Relaxed structures: R-3c Zr3O(10-11) on F-43m ZnS(110)

4 cells of Zr3O(10-11) on 6 of ZnS(110), with [10-1-2] along [001]; the film is strained by +0.9% and −1.1% in the plane and +0.1% along its normal. The learned potential PET-MAD placed the film on the substrate, for up to three pairs of terminations. DFT then relaxed up to 6 Å on each side of the interface, with the rest of the substrate held and the rest of the film rigid, and the same atoms of each slab alone.

The interface (20 O, 60 S, 60 Zn and 60 Zr atoms), relaxed in r2SCAN+rVV10:
200
Lattice="0 10.7409 0 -11.3925 0 0 0 0 43.2" pbc="T T F"
S -7.597 4.121 7.012
S -3.799 4.121 7.012
S -0.002 4.121 7.012
S -7.597 9.491 7.012
S -3.799 9.491 7.012
S -0.002 9.491 7.012
Zn -9.497 3.067 7.577
Zn -5.699 3.067 7.577
Zn -1.902 3.067 7.577
Zn -9.497 8.438 7.577
Zn -5.699 8.438 7.577
Zn -1.902 8.438 7.577
Zn -11.391 5.366 8.952
Zn -7.593 5.366 8.952
Zn -3.796 5.366 8.952
Zn -11.391 10.737 8.952
Zn -7.593 10.737 8.952
Zn -3.796 10.737 8.952
S -9.493 1.343 9.054
S -5.695 1.343 9.054
S -1.898 1.343 9.054
S -9.493 6.714 9.054
S -5.695 6.714 9.054
S -1.898 6.714 9.054
S -11.391 4.047 10.911
S -7.594 4.047 10.911
S -3.796 4.047 10.911
S -11.391 9.418 10.911
S -7.594 9.418 10.911
S -3.796 9.418 10.911
Zn -9.493 2.696 10.96
Zn -5.695 2.696 10.96
Zn -1.898 2.696 10.96
Zn -9.493 8.066 10.96
Zn -5.695 8.066 10.96
Zn -1.898 8.066 10.96
Zn -7.595 0 12.831
Zn -3.797 0 12.831
Zn 0 0 12.831
S -9.494 1.343 12.831
S -5.696 1.343 12.831
S -1.899 1.343 12.831
Zn -7.595 5.37 12.831
Zn -3.797 5.37 12.831
Zn 0 5.37 12.831
S -9.494 6.713 12.831
S -5.696 6.713 12.831
S -1.899 6.713 12.831
Zn -9.494 2.685 14.729
Zn -5.696 2.685 14.729
Zn -1.899 2.685 14.729
S -7.595 4.028 14.729
S -3.797 4.028 14.729
S 0 4.028 14.729
Zn -9.494 8.056 14.729
Zn -5.696 8.056 14.729
Zn -1.899 8.056 14.729
S -7.595 9.398 14.729
S -3.797 9.398 14.729
S 0 9.398 14.729
Zn -7.595 0 16.628
Zn -3.797 0 16.628
Zn 0 0 16.628
S -9.494 1.343 16.628
S -5.696 1.343 16.628
S -1.899 1.343 16.628
Zn -7.595 5.37 16.628
Zn -3.797 5.37 16.628
Zn 0 5.37 16.628
S -9.494 6.713 16.628
S -5.696 6.713 16.628
S -1.899 6.713 16.628
Zn -9.494 2.685 18.527
Zn -5.696 2.685 18.527
Zn -1.899 2.685 18.527
S -7.595 4.028 18.527
S -3.797 4.028 18.527
S 0 4.028 18.527
Zn -9.494 8.056 18.527
Zn -5.696 8.056 18.527
Zn -1.899 8.056 18.527
S -7.595 9.398 18.527
S -3.797 9.398 18.527
S 0 9.398 18.527
S -9.482 1.215 20.312
Zn -11.27 5.471 20.349
S -5.741 6.638 20.335
S -1.846 6.649 20.317
S -5.681 1.279 20.367
S -1.951 1.324 20.447
Zn -3.798 5.397 20.433
Zn -7.646 5.346 20.483
Zn -7.566 10.656 20.519
Zn -3.808 10.673 20.473
Zn -0.051 10.719 20.482
S -9.441 6.848 20.587
Zn -9.411 2.591 22.099
Zn -5.458 2.687 22.146
Zn -1.945 2.881 22.125
S -11.276 3.957 22.074
Zn -1.736 8.015 22.13
Zn -5.856 7.99 22.167
S -3.806 9.075 22.165
S -7.507 3.87 22.336
S -3.781 4.236 22.442
Zn -9.506 8.312 22.544
S -0.104 9.58 22.517
S -7.523 9.543 22.571
S -4.568 1.238 23.862
S -1.549 6.567 23.979
S -6.469 6.743 24.035
S -9.613 1.427 24.052
Zn -0.325 4.472 24.258
Zn -3.74 9.419 24.433
Zn -6.708 4.304 24.519
S -1.736 2.461 24.565
S -10 7.631 24.798
Zn -0.256 0.589 24.86
Zn -6.506 1.167 25.003
Zn -3.581 6.404 24.985
Zr -3.992 3.428 25.343
Zr -0.916 8.761 25.39
Zr -6.759 8.91 25.445
Zr -9.371 3.548 25.583
Zr -3.051 0.741 26.137
Zr -8.764 0.664 26.348
Zr -5.816 6.09 26.42
Zr -0.128 6.115 26.371
O -4.849 2.029 26.759
O -10.5 2.121 26.773
O -7.612 7.436 26.798
O -1.91 7.43 26.808
Zr -1.003 3.251 27.02
Zr -6.733 3.223 27.129
Zr -9.505 8.611 27.104
Zr -3.825 8.594 27.085
Zr -5.7 0.278 27.8
Zr -0.029 0.315 27.818
Zr -2.841 5.688 27.822
Zr -8.495 5.701 27.889
Zr -3.812 2.771 28.543
Zr -9.54 2.793 28.626
Zr -6.664 8.179 28.626
Zr -0.953 8.171 28.606
O -7.655 3.965 29.049
O -1.962 3.963 28.967
O -10.499 9.363 29.016
O -4.788 9.363 28.998
Zr -2.939 10.557 29.444
Zr -5.79 5.16 29.475
Zr -0.1 5.168 29.459
Zr -8.66 10.576 29.466
Zr -6.763 2.259 30.199
Zr -1.079 2.271 30.172
Zr -9.624 7.639 30.19
Zr -3.921 7.63 30.181
Zr -2.931 4.713 30.92
Zr -5.764 10.103 30.936
Zr -0.087 10.104 30.935
Zr -8.628 4.726 30.954
O -7.659 0.578 31.361
O -1.963 0.578 31.361
O -10.508 5.948 31.361
O -4.811 5.948 31.361
Zr -9.549 1.801 31.776
Zr -3.852 1.801 31.776
Zr -6.7 7.171 31.776
Zr -1.004 7.171 31.776
Zr -5.718 4.258 32.538
Zr -0.022 4.258 32.538
Zr -8.566 9.628 32.538
Zr -2.87 9.628 32.538
Zr -6.684 1.337 33.265
Zr -0.988 1.337 33.265
Zr -9.533 6.708 33.265
Zr -3.836 6.708 33.265
O -10.545 2.536 33.695
O -4.848 2.536 33.695
O -7.697 7.906 33.695
O -2 7.906 33.695
Zr -8.671 3.688 34.119
Zr -2.975 3.688 34.119
Zr -5.823 9.058 34.119
Zr -0.127 9.058 34.119
Zr -9.63 0.802 34.834
Zr -3.934 0.802 34.834
Zr -6.782 6.173 34.834
Zr -1.086 6.173 34.834
Zr -5.957 3.279 35.554
Zr -0.26 3.279 35.554
Zr -8.805 8.649 35.554
Zr -3.108 8.649 35.554
O -7.64 4.532 35.967
O -1.943 4.532 35.967
O -10.488 9.903 35.967
O -4.792 9.903 35.967
Zr -6.603 0.187 36.189
Zr -0.906 0.187 36.189
Zr -9.451 5.558 36.189
Zr -3.755 5.558 36.189

The strained slab of R-3c Zr3O(10-11) alone (20 O and 60 Zr atoms), relaxed in r2SCAN+rVV10:
80
Lattice="0 10.7409 0 -11.3925 0 0 0 0 24" pbc="T T F"
Zr -9.48 3.702 6.785
Zr -3.784 3.702 6.785
Zr -6.633 9.072 6.785
Zr -0.936 9.072 6.785
Zr -8.751 0.616 7.447
Zr -3.055 0.616 7.447
Zr -5.903 5.987 7.447
Zr -0.207 5.987 7.447
O -10.509 2.063 7.713
O -4.813 2.062 7.713
O -7.661 7.433 7.713
O -1.965 7.433 7.713
Zr -6.733 3.146 8.139
Zr -1.037 3.146 8.139
Zr -9.581 8.517 8.139
Zr -3.885 8.517 8.139
Zr -11.368 0.278 8.904
Zr -5.672 0.278 8.904
Zr -8.52 5.648 8.904
Zr -2.824 5.648 8.904
Zr -9.502 2.716 9.647
Zr -3.806 2.716 9.647
Zr -6.654 8.087 9.647
Zr -0.957 8.087 9.647
O -7.646 3.922 10.084
O -1.95 3.922 10.084
O -10.494 9.292 10.084
O -4.798 9.292 10.084
Zr -5.779 5.117 10.492
Zr -0.083 5.117 10.492
Zr -8.627 10.487 10.492
Zr -2.931 10.487 10.492
Zr -6.75 2.199 11.238
Zr -1.054 2.199 11.238
Zr -9.598 7.569 11.238
Zr -3.902 7.569 11.238
Zr -8.607 4.663 11.988
Zr -2.911 4.663 11.988
Zr -5.759 10.034 11.988
Zr -0.063 10.034 11.988
O -7.645 0.512 12.409
O -1.949 0.512 12.409
O -10.493 5.883 12.409
O -4.797 5.883 12.409
Zr -9.534 1.735 12.825
Zr -3.838 1.735 12.825
Zr -6.686 7.106 12.825
Zr -0.99 7.106 12.825
Zr -5.704 4.193 13.586
Zr -0.008 4.193 13.586
Zr -8.552 9.563 13.586
Zr -2.856 9.563 13.586
Zr -6.67 1.272 14.313
Zr -0.974 1.272 14.313
Zr -9.518 6.643 14.313
Zr -3.822 6.643 14.313
O -10.53 2.47 14.743
O -4.834 2.47 14.743
O -7.682 7.841 14.743
O -1.986 7.841 14.743
Zr -8.657 3.623 15.167
Zr -2.961 3.623 15.167
Zr -5.809 8.993 15.167
Zr -0.113 8.993 15.167
Zr -9.616 0.737 15.882
Zr -3.92 0.737 15.882
Zr -6.768 6.108 15.882
Zr -1.072 6.108 15.882
Zr -5.942 3.214 16.602
Zr -0.246 3.214 16.602
Zr -8.79 8.584 16.602
Zr -3.094 8.584 16.602
O -7.625 4.467 17.015
O -1.929 4.467 17.015
O -10.474 9.838 17.015
O -4.777 9.838 17.015
Zr -6.588 0.122 17.237
Zr -0.892 0.122 17.237
Zr -9.437 5.493 17.237
Zr -3.74 5.493 17.237

The interface (20 O, 60 S, 60 Zn and 60 Zr atoms), relaxed in r2SCAN+rVV10:
200
Lattice="0 10.7409 0 -11.3925 0 0 0 0 43.2" pbc="T T F"
S -7.597 4.121 6.825
S -3.799 4.121 6.825
S -0.002 4.121 6.825
S -7.597 9.491 6.825
S -3.799 9.491 6.825
S -0.002 9.491 6.825
Zn -9.497 3.067 7.391
Zn -5.699 3.067 7.391
Zn -1.902 3.067 7.391
Zn -9.497 8.438 7.391
Zn -5.699 8.438 7.391
Zn -1.902 8.438 7.391
Zn -11.391 5.366 8.766
Zn -7.593 5.366 8.766
Zn -3.796 5.366 8.766
Zn -11.391 10.737 8.766
Zn -7.593 10.737 8.766
Zn -3.796 10.737 8.766
S -9.493 1.343 8.867
S -5.695 1.343 8.867
S -1.898 1.343 8.867
S -9.493 6.714 8.867
S -5.695 6.714 8.867
S -1.898 6.714 8.867
S -11.391 4.047 10.724
S -7.594 4.047 10.724
S -3.796 4.047 10.724
S -11.391 9.418 10.724
S -7.594 9.418 10.724
S -3.796 9.418 10.724
Zn -9.493 2.696 10.773
Zn -5.695 2.696 10.773
Zn -1.898 2.696 10.773
Zn -9.493 8.066 10.773
Zn -5.695 8.066 10.773
Zn -1.898 8.066 10.773
Zn -7.595 0 12.644
Zn -3.797 0 12.644
Zn 0 0 12.644
S -9.494 1.343 12.644
S -5.696 1.343 12.644
S -1.899 1.343 12.644
Zn -7.595 5.37 12.644
Zn -3.797 5.37 12.644
Zn 0 5.37 12.644
S -9.494 6.713 12.644
S -5.696 6.713 12.644
S -1.899 6.713 12.644
Zn -9.494 2.685 14.543
Zn -5.696 2.685 14.543
Zn -1.899 2.685 14.543
S -7.595 4.028 14.543
S -3.797 4.028 14.543
S 0 4.028 14.543
Zn -9.494 8.056 14.543
Zn -5.696 8.056 14.543
Zn -1.899 8.056 14.543
S -7.595 9.398 14.543
S -3.797 9.398 14.543
S 0 9.398 14.543
Zn -7.595 0 16.442
Zn -3.797 0 16.442
Zn 0 0 16.442
S -9.494 1.343 16.442
S -5.696 1.343 16.442
S -1.899 1.343 16.442
Zn -7.595 5.37 16.442
Zn -3.797 5.37 16.442
Zn 0 5.37 16.442
S -9.494 6.713 16.442
S -5.696 6.713 16.442
S -1.899 6.713 16.442
Zn -9.494 2.685 18.34
Zn -5.696 2.685 18.34
Zn -1.899 2.685 18.34
S -7.595 4.028 18.34
S -3.797 4.028 18.34
S 0 4.028 18.34
Zn -9.494 8.056 18.34
Zn -5.696 8.056 18.34
Zn -1.899 8.056 18.34
S -7.595 9.398 18.34
S -3.797 9.398 18.34
S 0 9.398 18.34
S -5.676 1.286 20.146
S -1.894 1.332 20.239
Zn -7.606 5.461 20.155
S -9.535 6.724 20.206
S -5.679 6.721 20.213
S -1.876 6.682 20.219
Zn -3.76 10.717 20.243
S -9.48 1.319 20.294
Zn -11.39 5.334 20.263
Zn -3.783 5.359 20.282
Zn -7.589 10.71 20.279
Zn -0.006 10.692 20.333
Zn -5.689 2.787 21.887
S -7.531 4.175 22.039
Zn -2.019 2.702 22.094
Zn -9.354 2.763 22.098
S -11.384 3.89 22.116
Zn -9.584 8.098 22.062
Zn -5.757 8.088 22.058
S -3.739 9.275 22.098
S -3.838 4.101 22.236
Zn -1.773 7.924 22.166
S -7.657 9.391 22.205
S -0.046 9.461 22.328
S -5.849 1.251 23.579
S -9.544 6.64 23.863
S -2.062 1.365 24.039
S -1.874 6.401 23.965
Zn -4.106 10.573 24.009
S -5.47 7.062 24.145
Zn -10.915 4.778 24.197
Zn -7.682 5.222 24.211
Zn -7.521 10.437 24.403
S -8.923 2.466 24.525
Zn -3.957 4.976 24.604
Zn -0.675 10.125 24.793
Zr -3.422 8.127 25.186
Zr -6.566 2.872 25.389
Zr -1.208 3.001 25.715
Zr -9.646 8.418 25.732
O -4.903 1.918 26.316
O -7.768 7.413 26.285
O -10.879 2.046 26.41
Zr -6.096 6.008 26.407
Zr -0.39 6.185 26.446
Zr -3.175 0.626 26.49
Zr -9.066 0.755 26.505
O -2.088 7.399 26.576
Zr -9.695 3.776 26.96
Zr -6.968 9.102 27.197
Zr -4.147 3.632 27.262
Zr -1.153 9.106 27.337
Zr -6.052 1.196 27.969
Zr -3.225 6.524 28.046
Zr -8.872 6.588 27.979
Zr -0.327 1.191 28.104
O -7.906 0.01 28.348
O -10.719 5.358 28.325
O -5.087 5.349 28.351
O -2.214 10.727 28.425
Zr -6.919 4.095 28.802
Zr -1.214 4.195 28.817
Zr -4.117 9.504 28.834
Zr -9.733 9.492 28.853
Zr -8.798 1.657 29.578
Zr -3.079 1.656 29.606
Zr -5.968 7.012 29.594
Zr -0.207 7.01 29.611
Zr -9.772 4.555 30.246
Zr -4.091 4.576 30.333
Zr -6.929 9.963 30.315
Zr -1.252 9.935 30.361
O -7.904 3.373 30.726
O -2.203 3.376 30.736
O -10.75 8.744 30.748
O -5.072 8.736 30.741
Zr -6.036 2.163 31.175
Zr -0.34 2.163 31.175
Zr -8.884 7.533 31.175
Zr -3.188 7.533 31.175
Zr -7.02 5.068 31.912
Zr -1.324 5.068 31.912
Zr -9.868 10.439 31.912
Zr -4.172 10.439 31.912
Zr -8.91 2.615 32.657
Zr -3.213 2.615 32.657
Zr -6.061 7.985 32.657
Zr -0.365 7.985 32.657
O -10.767 1.417 33.069
O -5.071 1.417 33.069
O -7.919 6.788 33.069
O -2.223 6.788 33.069
Zr -6.96 0.233 33.466
Zr -1.264 0.233 33.466
Zr -9.808 5.603 33.466
Zr -4.112 5.603 33.466
Zr -5.933 3.144 34.304
Zr -0.237 3.144 34.304
Zr -8.781 8.515 34.304
Zr -3.085 8.515 34.304
Zr -9.817 0.64 34.966
Zr -4.121 0.64 34.966
Zr -6.969 6.01 34.966
Zr -1.272 6.01 34.966
O -10.772 4.901 35.42
O -5.076 4.901 35.42
O -7.924 10.271 35.42
O -2.228 10.271 35.42
Zr -8.916 3.554 35.655
Zr -3.22 3.554 35.655
Zr -6.068 8.925 35.655
Zr -0.372 8.925 35.655
Zr -6.833 1.107 36.392
Zr -1.137 1.107 36.392
Zr -9.681 6.477 36.392
Zr -3.985 6.477 36.392

The strained slab of R-3c Zr3O(10-11) alone (20 O and 60 Zr atoms), relaxed in r2SCAN+rVV10:
80
Lattice="0 10.7409 0 -11.3925 0 0 0 0 24" pbc="T T F"
Zr -6.832 3.009 6.727
Zr -1.136 3.009 6.727
Zr -9.68 8.379 6.727
Zr -3.984 8.379 6.727
O -10.716 2.001 6.987
O -5.02 2.001 6.987
O -7.868 7.372 6.987
O -2.172 7.372 6.987
Zr -8.967 0.811 7.401
Zr -3.271 0.812 7.401
Zr -6.119 6.182 7.401
Zr -0.423 6.182 7.401
Zr -9.916 3.627 8.14
Zr -4.22 3.628 8.14
Zr -7.068 8.998 8.14
Zr -1.372 8.998 8.14
Zr -6.056 1.132 8.795
Zr -0.359 1.132 8.795
Zr -8.904 6.503 8.795
Zr -3.208 6.503 8.795
O -10.78 5.366 9.225
O -5.083 5.366 9.225
O -7.931 10.736 9.225
O -2.235 10.736 9.225
Zr -6.939 4.126 9.647
Zr -1.243 4.126 9.647
Zr -9.787 9.497 9.647
Zr -4.091 9.497 9.647
Zr -8.827 1.701 10.417
Zr -3.131 1.701 10.417
Zr -5.979 7.071 10.417
Zr -0.283 7.071 10.417
Zr -9.784 4.627 11.172
Zr -4.087 4.627 11.172
Zr -6.935 9.998 11.172
Zr -1.239 9.998 11.173
O -7.907 3.4 11.583
O -2.211 3.4 11.583
O -10.755 8.77 11.583
O -5.059 8.77 11.583
Zr -6.026 2.187 12.013
Zr -0.33 2.187 12.013
Zr -8.874 7.557 12.013
Zr -3.178 7.557 12.013
Zr -7.01 5.093 12.75
Zr -1.314 5.093 12.75
Zr -9.858 10.463 12.75
Zr -4.162 10.463 12.75
Zr -8.899 2.639 13.495
Zr -3.203 2.639 13.495
Zr -6.051 8.01 13.495
Zr -0.355 8.01 13.495
O -10.757 1.442 13.907
O -5.061 1.442 13.907
O -7.909 6.812 13.907
O -2.212 6.812 13.907
Zr -6.949 0.257 14.304
Zr -1.253 0.257 14.304
Zr -9.798 5.628 14.304
Zr -4.101 5.628 14.304
Zr -5.923 3.169 15.143
Zr -0.227 3.169 15.143
Zr -8.771 8.539 15.143
Zr -3.075 8.539 15.143
Zr -9.806 0.664 15.804
Zr -4.11 0.664 15.804
Zr -6.958 6.035 15.804
Zr -1.262 6.035 15.804
O -10.762 4.925 16.258
O -5.066 4.925 16.258
O -7.914 10.296 16.258
O -2.217 10.296 16.258
Zr -8.906 3.579 16.493
Zr -3.21 3.579 16.493
Zr -6.058 8.949 16.493
Zr -0.362 8.949 16.493
Zr -6.823 1.131 17.231
Zr -1.127 1.131 17.231
Zr -9.671 6.501 17.231
Zr -3.975 6.501 17.231

The interface (20 O, 60 S, 60 Zn and 60 Zr atoms), relaxed in r2SCAN+rVV10:
200
Lattice="0 10.7409 0 -11.3925 0 0 0 0 43.2" pbc="T T F"
S -7.597 4.121 6.81
S -3.799 4.121 6.81
S -0.002 4.121 6.81
S -7.597 9.491 6.81
S -3.799 9.491 6.81
S -0.002 9.491 6.81
Zn -9.497 3.067 7.375
Zn -5.699 3.067 7.375
Zn -1.902 3.067 7.375
Zn -9.497 8.438 7.375
Zn -5.699 8.438 7.375
Zn -1.902 8.438 7.375
Zn -11.391 5.366 8.75
Zn -7.593 5.366 8.75
Zn -3.796 5.366 8.75
Zn -11.391 10.737 8.75
Zn -7.593 10.737 8.75
Zn -3.796 10.737 8.75
S -9.493 1.343 8.851
S -5.695 1.343 8.851
S -1.898 1.343 8.851
S -9.493 6.714 8.851
S -5.695 6.714 8.851
S -1.898 6.714 8.851
S -11.391 4.047 10.708
S -7.594 4.047 10.708
S -3.796 4.047 10.708
S -11.391 9.418 10.708
S -7.594 9.418 10.708
S -3.796 9.418 10.708
Zn -9.493 2.696 10.758
Zn -5.695 2.696 10.758
Zn -1.898 2.696 10.758
Zn -9.493 8.066 10.758
Zn -5.695 8.066 10.758
Zn -1.898 8.066 10.758
Zn -7.595 0 12.628
Zn -3.797 0 12.628
Zn 0 0 12.628
S -9.494 1.343 12.628
S -5.696 1.343 12.628
S -1.899 1.343 12.628
Zn -7.595 5.37 12.628
Zn -3.797 5.37 12.628
Zn 0 5.37 12.628
S -9.494 6.713 12.628
S -5.696 6.713 12.628
S -1.899 6.713 12.628
Zn -9.494 2.685 14.527
Zn -5.696 2.685 14.527
Zn -1.899 2.685 14.527
S -7.595 4.028 14.527
S -3.797 4.028 14.527
S 0 4.028 14.527
Zn -9.494 8.056 14.527
Zn -5.696 8.056 14.527
Zn -1.899 8.056 14.527
S -7.595 9.398 14.527
S -3.797 9.398 14.527
S 0 9.398 14.527
Zn -7.595 0 16.426
Zn -3.797 0 16.426
Zn 0 0 16.426
S -9.494 1.343 16.426
S -5.696 1.343 16.426
S -1.899 1.343 16.426
Zn -7.595 5.37 16.426
Zn -3.797 5.37 16.426
Zn 0 5.37 16.426
S -9.494 6.713 16.426
S -5.696 6.713 16.426
S -1.899 6.713 16.426
Zn -9.494 2.685 18.325
Zn -5.696 2.685 18.325
Zn -1.899 2.685 18.325
S -7.595 4.028 18.325
S -3.797 4.028 18.325
S 0 4.028 18.325
Zn -9.494 8.056 18.325
Zn -5.696 8.056 18.325
Zn -1.899 8.056 18.325
S -7.595 9.398 18.325
S -3.797 9.398 18.325
S 0 9.398 18.325
Zn -11.385 0.011 20.18
Zn -7.625 0.031 20.218
S -5.7 1.342 20.237
S -1.899 1.322 20.183
Zn -7.607 5.354 20.221
Zn -3.795 5.413 20.165
S -9.491 6.687 20.208
S -5.715 6.697 20.17
S -9.52 1.37 20.259
Zn -0.001 5.317 20.313
S -1.904 6.732 20.289
Zn -3.809 10.713 20.261
Zn -1.796 2.799 21.948
Zn -5.637 8.166 21.945
S -3.771 4.03 22.034
S -11.386 9.227 21.974
Zn -5.688 2.697 22.105
S -7.623 3.971 22.088
Zn -9.399 7.967 22.124
Zn -2.092 8.185 22.12
S -7.592 9.426 22.124
Zn -9.617 2.72 22.19
S -3.876 9.573 22.239
S -0.01 4.149 22.301
Zn -0.069 10.697 23.622
S -1.831 1.365 23.812
Zn -3.851 5.476 23.784
S -5.729 6.777 23.794
S -9.47 6.622 24.037
S -9.495 1.202 24.077
Zn -7.2 5.055 24.098
Zn -7.525 10.62 24.105
S -5.873 1.795 24.323
S -2.435 7.378 24.494
O -3.393 4.235 25.3
Zn -11.269 5.345 25.303
Zn -3.114 0.237 25.444
O -6.377 9.535 25.376
O -0.273 9.64 25.363
Zr -7.939 2.751 25.632
O -9.456 4.091 25.584
Zr -4.709 8.333 25.609
Zr -1.826 2.96 25.803
Zr -10.274 8.22 25.784
Zr -11.181 0.652 26.497
Zr -8.413 5.817 26.485
Zr -5.65 0.491 26.57
Zr -2.662 5.856 26.596
Zr -4.754 3.538 26.832
Zr -1.719 8.888 26.939
Zr -7.529 8.897 27.07
Zr -10.449 3.489 27.29
O -6.568 2.247 27.498
O -3.608 7.65 27.5
O -9.336 7.594 27.639
O -0.88 2.244 27.665
Zr -5.495 6.379 28.03
Zr -8.434 1.014 28.107
Zr -2.704 1.006 28.096
Zr -11.26 6.398 28.096
Zr -7.372 3.942 28.751
Zr -10.29 9.308 28.803
Zr -4.57 9.301 28.786
Zr -1.834 3.959 28.865
Zr -5.524 1.534 29.516
Zr -8.358 6.855 29.506
Zr -2.663 6.938 29.527
Zr -11.277 1.494 29.58
O -6.486 5.644 29.94
O -9.374 0.268 29.981
O -3.674 0.262 29.964
O -0.824 5.65 29.989
Zr -10.334 4.446 30.404
Zr -4.62 4.432 30.371
Zr -7.471 9.803 30.377
Zr -1.781 9.798 30.397
Zr -8.458 1.982 31.137
Zr -2.762 1.982 31.137
Zr -11.306 7.352 31.137
Zr -5.61 7.352 31.137
Zr -7.475 4.904 31.87
Zr -1.779 4.904 31.87
Zr -10.323 10.274 31.87
Zr -4.627 10.274 31.87
O -9.348 3.691 32.284
O -3.652 3.691 32.284
O -6.5 9.062 32.284
O -0.804 9.062 32.284
Zr -11.227 2.479 32.759
Zr -5.531 2.479 32.759
Zr -8.379 7.849 32.759
Zr -2.683 7.849 32.759
Zr -7.407 0.044 33.462
Zr -1.711 0.044 33.462
Zr -10.255 5.415 33.462
Zr -4.559 5.415 33.462
Zr -8.379 2.996 34.19
Zr -2.683 2.996 34.19
Zr -11.227 8.366 34.19
Zr -5.531 8.366 34.19
O -6.548 1.762 34.654
O -0.852 1.762 34.654
O -9.397 7.132 34.654
O -3.7 7.132 34.654
Zr -10.279 0.491 35.074
Zr -4.583 0.491 35.074
Zr -7.431 5.862 35.074
Zr -1.735 5.862 35.074
Zr -11.106 3.449 35.715
Zr -5.41 3.449 35.715
Zr -8.258 8.819 35.715
Zr -2.562 8.819 35.715
Zr -7.601 1.059 36.409
Zr -1.905 1.059 36.409
Zr -10.449 6.429 36.409
Zr -4.753 6.429 36.409

The strained slab of R-3c Zr3O(10-11) alone (20 O and 60 Zr atoms), relaxed in r2SCAN+rVV10:
80
Lattice="0 10.7409 0 -11.3925 0 0 0 0 24" pbc="T T F"
O -8.975 4.272 6.481
O -3.278 4.272 6.481
O -6.126 9.642 6.481
O -0.43 9.642 6.481
Zr -7.604 2.903 6.94
Zr -1.908 2.903 6.94
Zr -10.452 8.274 6.94
Zr -4.756 8.274 6.94
Zr -11.26 0.574 7.601
Zr -5.564 0.574 7.601
Zr -8.412 5.944 7.601
Zr -2.716 5.944 7.601
Zr -10.407 3.608 8
Zr -4.711 3.608 8
Zr -7.559 8.978 8
Zr -1.863 8.978 8
O -6.531 2.251 8.7
O -0.835 2.251 8.7
O -9.379 7.621 8.7
O -3.683 7.621 8.7
Zr -8.429 1.034 9.17
Zr -2.733 1.034 9.17
Zr -11.277 6.404 9.17
Zr -5.581 6.404 9.17
Zr -7.451 3.99 9.866
Zr -1.755 3.99 9.866
Zr -10.299 9.361 9.866
Zr -4.603 9.361 9.866
Zr -11.239 1.558 10.594
Zr -5.543 1.558 10.594
Zr -8.391 6.929 10.594
Zr -2.695 6.929 10.594
O -9.364 0.303 11.055
O -3.668 0.303 11.055
O -6.516 5.673 11.055
O -0.819 5.673 11.055
Zr -10.321 4.458 11.457
Zr -4.625 4.458 11.457
Zr -7.473 9.829 11.457
Zr -1.777 9.829 11.457
Zr -8.454 2.008 12.211
Zr -2.758 2.008 12.211
Zr -11.302 7.379 12.211
Zr -5.606 7.379 12.211
Zr -7.471 4.93 12.944
Zr -1.774 4.93 12.944
Zr -10.319 10.3 12.944
Zr -4.623 10.3 12.944
O -9.344 3.718 13.358
O -3.647 3.718 13.358
O -6.495 9.088 13.358
O -0.799 9.088 13.358
Zr -11.222 2.505 13.833
Zr -5.526 2.505 13.833
Zr -8.374 7.876 13.833
Zr -2.678 7.876 13.833
Zr -7.402 0.07 14.537
Zr -1.706 0.07 14.537
Zr -10.251 5.441 14.537
Zr -4.554 5.441 14.537
Zr -8.374 3.022 15.264
Zr -2.678 3.022 15.264
Zr -11.223 8.392 15.264
Zr -5.526 8.392 15.264
O -6.544 1.788 15.729
O -0.848 1.788 15.729
O -9.392 7.159 15.729
O -3.696 7.159 15.729
Zr -10.275 0.517 16.148
Zr -4.578 0.517 16.148
Zr -7.426 5.888 16.148
Zr -1.73 5.888 16.148
Zr -11.101 3.475 16.79
Zr -5.405 3.475 16.79
Zr -8.253 8.845 16.79
Zr -2.557 8.845 16.79
Zr -7.596 1.085 17.483
Zr -1.9 1.085 17.483
Zr -10.444 6.456 17.483
Zr -4.748 6.456 17.483
